Relaxed surfaces of PrHSe (P63/mmc)

Miller indices refer to the conventional cell with roughly a = 4.1 Å, c = 8.0 Å. A slab's termination, or an adsorbate's site, needn't be the most stable one. Unless it was free, the lattice is the bulk crystal's, which may come from another functional.

A (10-10) slab (8 H, 8 Pr and 8 Se atoms), relaxed in r2SCAN:
24
Lattice="4.0495 0 0 0 8.0532 0 0 0 30.7568" pbc="T T F"
H 2.025 6.04 7.825
Pr 0 6.04 9.034
Se 2.025 0.028 10.096
Se 2.025 3.999 10.096
Pr 0 2.013 11.314
H 0 6.04 11.279
Pr 2.025 6.04 12.431
H 2.025 2.013 12.48
Se 0 0.008 13.619
Se 0 4.019 13.619
Pr 2.025 2.013 14.805
H 2.025 6.04 14.784
H 0 2.013 15.973
Pr 0 6.04 15.952
Se 2.025 4.034 17.138
Se 2.025 8.046 17.138
Pr 0 2.013 18.326
H 0 6.04 18.277
Pr 2.025 6.04 19.442
H 2.025 2.013 19.478
Se 0 4.054 20.661
Se 0 8.025 20.661
Pr 2.025 2.013 21.723
H 0 2.013 22.931

A (11-24) slab (16 H, 16 Pr and 16 Se atoms), relaxed in r2SCAN:
48
Lattice="7.0139 0 0 0 11.4213 0 0 0 25.5535" pbc="T T F"
Se 6.97 0.059 7.732
Se 0.044 5.77 7.732
H 5.775 2.751 7.873
H 1.239 8.462 7.873
Pr 0.936 2.924 8.013
Pr 6.078 8.635 8.013
H 2.339 1.386 9.055
H 4.675 7.097 9.055
Se 3.429 4.228 9.172
Se 3.585 9.939 9.172
Pr 4.695 1.367 9.252
Pr 2.319 7.077 9.252
Pr 5.801 5.632 10.559
H 1.127 5.673 10.646
Pr 1.213 11.342 10.559
H 5.887 11.384 10.646
Se 6.995 2.781 10.694
Se 0.018 8.492 10.694
Pr 2.331 4.23 12.027
H 4.672 4.206 12.04
H 2.342 9.917 12.04
Pr 4.683 9.94 12.027
Se 3.484 1.362 12.079
Se 3.53 7.072 12.079
H 1.165 2.811 13.514
Pr 5.838 2.787 13.527
Se 6.991 5.655 13.474
Pr 1.176 8.498 13.527
H 5.849 8.522 13.514
Se 0.023 11.366 13.474
H 4.634 1.344 14.907
Se 3.488 4.236 14.859
H 2.38 7.055 14.907
Se 3.525 9.946 14.859
Pr 2.294 1.385 14.995
Pr 4.72 7.096 14.995
Pr 1.188 5.65 16.302
Pr 5.826 11.361 16.302
Se 6.936 2.789 16.381
Se 0.078 8.499 16.381
H 5.846 5.631 16.498
H 1.168 11.342 16.498
Pr 4.443 4.093 17.541
Pr 2.571 9.804 17.541
H 2.268 4.266 17.681
H 4.746 9.976 17.681
Se 3.551 1.247 17.821
Se 3.463 6.958 17.821

A (10-13) slab (20 H, 20 Pr and 20 Se atoms), relaxed in r2SCAN:
60
Lattice="8.099 0 0 2.0247 13.2492 0 0 0 26.218" pbc="T T F"
Se 8.102 2.713 7.803
H 4.049 4.272 7.836
H 8.099 5.627 7.979
Pr 1.904 4.737 8.696
Pr 6.195 4.733 8.695
Se 2.044 7.845 8.838
Se 6.054 7.83 8.841
Pr 2.026 10.744 9.355
Pr 6.073 10.722 9.358
H 4.043 9.869 9.771
H 8.106 9.857 9.769
Se 4.081 12.9 9.784
Se 8.068 12.899 9.786
H 2.115 2.754 9.975
H 5.985 2.751 9.974
Pr 8.1 1.832 10.614
Pr 4.05 1.814 10.83
Se 4.05 4.88 11.001
Se 8.099 4.863 11.05
Pr 4.048 7.91 11.07
Pr 8.099 7.912 11.065
H 2.016 6.994 11.867
H 6.083 6.995 11.868
Se 2.023 10.083 12.106
Se 6.076 10.089 12.113
H 2.025 13.186 12.122
H 6.074 13.205 12.176
Pr 4.033 12.297 12.906
Pr 8.115 12.297 12.906
Se 2.025 2.11 13.109
Se 6.074 2.11 13.109
Pr 2.041 5.173 13.312
Pr 6.058 5.173 13.312
H 8.099 4.264 14.042
H 4.049 4.283 14.096
Se 4.051 7.386 14.112
Se 8.098 7.38 14.105
H 8.09 10.475 14.35
H 4.058 10.476 14.351
Pr 2.026 9.559 15.148
Pr 6.074 9.557 15.153
Se 2.025 12.59 15.217
Se 6.074 12.606 15.168
Pr 8.099 2.407 15.388
Pr 4.049 2.389 15.604
H 1.935 1.466 16.243
H 6.163 1.469 16.244
Se 1.994 4.569 16.434
Se 6.105 4.571 16.432
H 2.031 7.601 16.447
H 6.068 7.613 16.449
Pr 4.048 6.725 16.863
Pr 8.1 6.748 16.86
Se 4.03 9.625 17.38
Se 8.12 9.64 17.377
Pr 4.17 12.733 17.522
Pr 7.978 12.737 17.523
H 6.074 11.843 18.239
Se 4.047 1.507 18.415
H 2.025 13.198 18.382

A (10-12) slab (10 H, 10 Pr and 10 Se atoms), relaxed in r2SCAN:
30
Lattice="4.0495 0 0 0 10.6793 0 0 0 27.0197" pbc="T T F"
H 2.025 3.618 7.7
Se 2.025 0.677 8.066
Pr 0 9.141 8.118
Se 0 6.21 8.211
Pr 0 3.092 8.593
H 2.025 8.388 8.722
H 0 1.489 10.338
Pr 2.025 6.751 10.378
Se 2.025 3.74 10.839
Se 0 9.102 10.945
Pr 2.025 0.735 11.276
H 0 6.013 11.295
Pr 0 4.519 13.037
H 2.025 9.879 13.06
Se 0 1.466 13.51
Se 2.025 6.806 13.51
H 2.025 3.733 13.959
Pr 0 9.093 13.983
Pr 2.025 2.197 15.744
H 0 7.599 15.725
Se 0 4.51 16.075
Se 2.025 9.872 16.181
Pr 2.025 6.861 16.642
H 0 1.443 16.681
H 2.025 5.224 18.297
Pr 0 10.52 18.426
Se 0 7.402 18.809
Pr 0 4.471 18.901
Se 2.025 2.255 18.954
H 2.025 9.994 19.32
